Relaxed structures from a DFT study of the etch step CCl4(g) → CCl3 (on 2 Ti) + Cl (on 1 Ti), where the CCl3 is held only through its Cl, with no bond from its C to the surface (CCl4 breaking its C-Cl bond) on bare TiN(100)

They can include metastable forms and reference structures, such as a clean host or a free molecule. Learned potentials proposed many of the starting structures, and made any amorphous part.

A slab (CCl4N52Ti52), relaxed in r2SCAN+rVV10 with the first 52 atoms held:
109
Lattice="10.77 0 0 0 10.77 0 0 0 25" pbc="T T F"
N 0 0 6
Ti 2.071 0.414 6
N 4.142 0.828 6
Ti 6.213 1.243 6
N 8.285 1.657 6
Ti 10.356 2.071 6
N 1.657 2.485 6
Ti 3.728 2.9 6
N 5.799 3.314 6
Ti 7.87 3.728 6
N 9.941 4.142 6
Ti 1.243 4.557 6
N 3.314 4.971 6
Ti 5.385 5.385 6
N 7.456 5.799 6
Ti 9.527 6.213 6
N 0.828 6.628 6
Ti 2.9 7.042 6
N 4.971 7.456 6
Ti 7.042 7.87 6
N 9.113 8.285 6
Ti 0.414 8.699 6
N 2.485 9.113 6
Ti 4.557 9.527 6
N 6.628 9.941 6
Ti 8.699 10.356 6
Ti 0 0 8.112
N 2.071 0.414 8.112
Ti 4.142 0.828 8.112
N 6.213 1.243 8.112
Ti 8.285 1.657 8.112
N 10.356 2.071 8.112
Ti 1.657 2.485 8.112
N 3.728 2.9 8.112
Ti 5.799 3.314 8.112
N 7.87 3.728 8.112
Ti 9.941 4.142 8.112
N 1.243 4.557 8.112
Ti 3.314 4.971 8.112
N 5.385 5.385 8.112
Ti 7.456 5.799 8.112
N 9.527 6.213 8.112
Ti 0.828 6.628 8.112
N 2.9 7.042 8.112
Ti 4.971 7.456 8.112
N 7.042 7.87 8.112
Ti 9.113 8.285 8.112
N 0.414 8.699 8.112
Ti 2.485 9.113 8.112
N 4.557 9.527 8.112
Ti 6.628 9.941 8.112
N 8.699 10.356 8.112
Ti 2.05 0.406 10.221
N 4.14 0.828 10.241
Ti 6.221 1.247 10.225
N 8.287 1.655 10.246
Ti 10.358 2.042 10.216
N 1.655 2.487 10.243
Ti 3.728 2.901 10.232
N 5.801 3.316 10.241
Ti 7.869 3.758 10.22
N 9.941 4.143 10.246
Ti 1.233 4.565 10.233
N 3.314 4.972 10.246
Ti 5.404 5.392 10.222
Ti 9.512 6.242 10.237
Ti 2.885 7.038 10.235
N 4.973 7.458 10.247
Ti 7.069 7.856 10.234
N 9.114 8.284 10.243
Ti 0.388 8.704 10.241
N 2.483 9.109 10.247
Ti 4.563 9.528 10.223
Ti 8.723 10.33 10.229
N 7.457 5.804 10.278
N 0.821 6.631 10.259
N 6.636 9.939 10.25
N 10.769 10.765 10.278
Ti 4.151 0.834 12.232
Ti 8.291 1.649 12.235
Ti 1.65 2.478 12.242
Ti 5.808 3.321 12.242
Ti 9.937 4.145 12.236
Ti 3.302 4.966 12.239
Ti 4.97 7.453 12.242
Ti 2.491 9.116 12.242
Ti 6.623 9.945 12.242
N 2.097 0.419 12.314
N 10.35 2.084 12.316
N 7.877 3.706 12.315
N 5.366 5.383 12.319
N 9.531 6.178 12.293
Ti 0.83 6.629 12.316
N 0.451 8.707 12.293
N 6.216 1.245 12.381
N 3.729 2.9 12.384
N 1.24 4.547 12.385
N 2.906 7.042 12.388
N 7.018 7.879 12.358
Ti 9.112 8.286 12.448
N 4.559 9.533 12.38
N 8.683 10.372 12.356
Ti 0.006 0.005 12.497
Ti 7.45 5.796 12.499
C 9.485 8.042 14.451
Cl 0.22 0.246 14.79
Cl 7.301 5.513 14.794
Cl 0.155 7.088 14.889
Cl 8.648 8.59 15.816

A slab (CCl4N52Ti52), relaxed in r2SCAN+rVV10 with the first 52 atoms held:
109
Lattice="10.77 0 0 0 10.77 0 0 0 25" pbc="T T F"
N 0 0 6
Ti 2.071 0.414 6
N 4.142 0.828 6
Ti 6.213 1.243 6
N 8.285 1.657 6
Ti 10.356 2.071 6
N 1.657 2.485 6
Ti 3.728 2.9 6
N 5.799 3.314 6
Ti 7.87 3.728 6
N 9.941 4.142 6
Ti 1.243 4.557 6
N 3.314 4.971 6
Ti 5.385 5.385 6
N 7.456 5.799 6
Ti 9.527 6.213 6
N 0.828 6.628 6
Ti 2.9 7.042 6
N 4.971 7.456 6
Ti 7.042 7.87 6
N 9.113 8.285 6
Ti 0.414 8.699 6
N 2.485 9.113 6
Ti 4.557 9.527 6
N 6.628 9.941 6
Ti 8.699 10.356 6
Ti 0 0 8.112
N 2.071 0.414 8.112
Ti 4.142 0.828 8.112
N 6.213 1.243 8.112
Ti 8.285 1.657 8.112
N 10.356 2.071 8.112
Ti 1.657 2.485 8.112
N 3.728 2.9 8.112
Ti 5.799 3.314 8.112
N 7.87 3.728 8.112
Ti 9.941 4.142 8.112
N 1.243 4.557 8.112
Ti 3.314 4.971 8.112
N 5.385 5.385 8.112
Ti 7.456 5.799 8.112
N 9.527 6.213 8.112
Ti 0.828 6.628 8.112
N 2.9 7.042 8.112
Ti 4.971 7.456 8.112
N 7.042 7.87 8.112
Ti 9.113 8.285 8.112
N 0.414 8.699 8.112
Ti 2.485 9.113 8.112
N 4.557 9.527 8.112
Ti 6.628 9.941 8.112
N 8.699 10.356 8.112
Ti 2.073 0.41 10.231
N 4.141 0.827 10.245
Ti 6.212 1.238 10.227
N 8.285 1.658 10.24
Ti 10.358 2.078 10.227
N 1.657 2.492 10.247
Ti 3.722 2.92 10.235
N 5.795 3.317 10.243
Ti 7.865 3.729 10.229
N 9.944 4.145 10.243
Ti 1.255 4.586 10.234
Ti 5.357 5.399 10.226
N 7.455 5.799 10.242
Ti 9.551 6.217 10.211
Ti 7.03 7.866 10.229
N 9.114 8.284 10.241
Ti 0.428 8.674 10.221
Ti 4.557 9.505 10.23
N 6.629 9.939 10.242
Ti 8.703 10.357 10.229
N 0.004 10.766 10.243
N 3.312 4.973 10.259
N 0.832 6.628 10.276
Ti 2.896 7.024 10.254
N 4.966 7.454 10.253
N 2.489 9.107 10.253
Ti 0.001 0.005 12.236
Ti 4.142 0.824 12.238
Ti 8.286 1.66 12.238
Ti 1.659 2.483 12.242
Ti 5.797 3.313 12.24
Ti 9.94 4.148 12.24
Ti 7.453 5.794 12.232
Ti 9.119 8.28 12.238
Ti 6.633 9.943 12.239
N 1.233 4.547 12.344
N 5.404 5.375 12.318
N 9.498 6.206 12.292
Ti 4.998 7.461 12.343
N 7.066 7.875 12.345
N 0.412 8.717 12.329
Ti 2.486 9.097 12.259
N 2.072 0.415 12.385
N 6.214 1.242 12.384
N 10.356 2.071 12.384
N 3.731 2.883 12.362
N 7.869 3.728 12.385
Ti 3.309 4.984 12.364
N 2.891 7.049 12.36
N 4.559 9.538 12.36
N 8.704 10.358 12.384
Ti 0.81 6.628 12.492
Cl 0.422 6.666 14.779
Cl 5.337 7.408 14.847
Cl 3.46 4.943 14.862
C 3.47 6.91 15.433
Cl 3.589 6.805 17.178
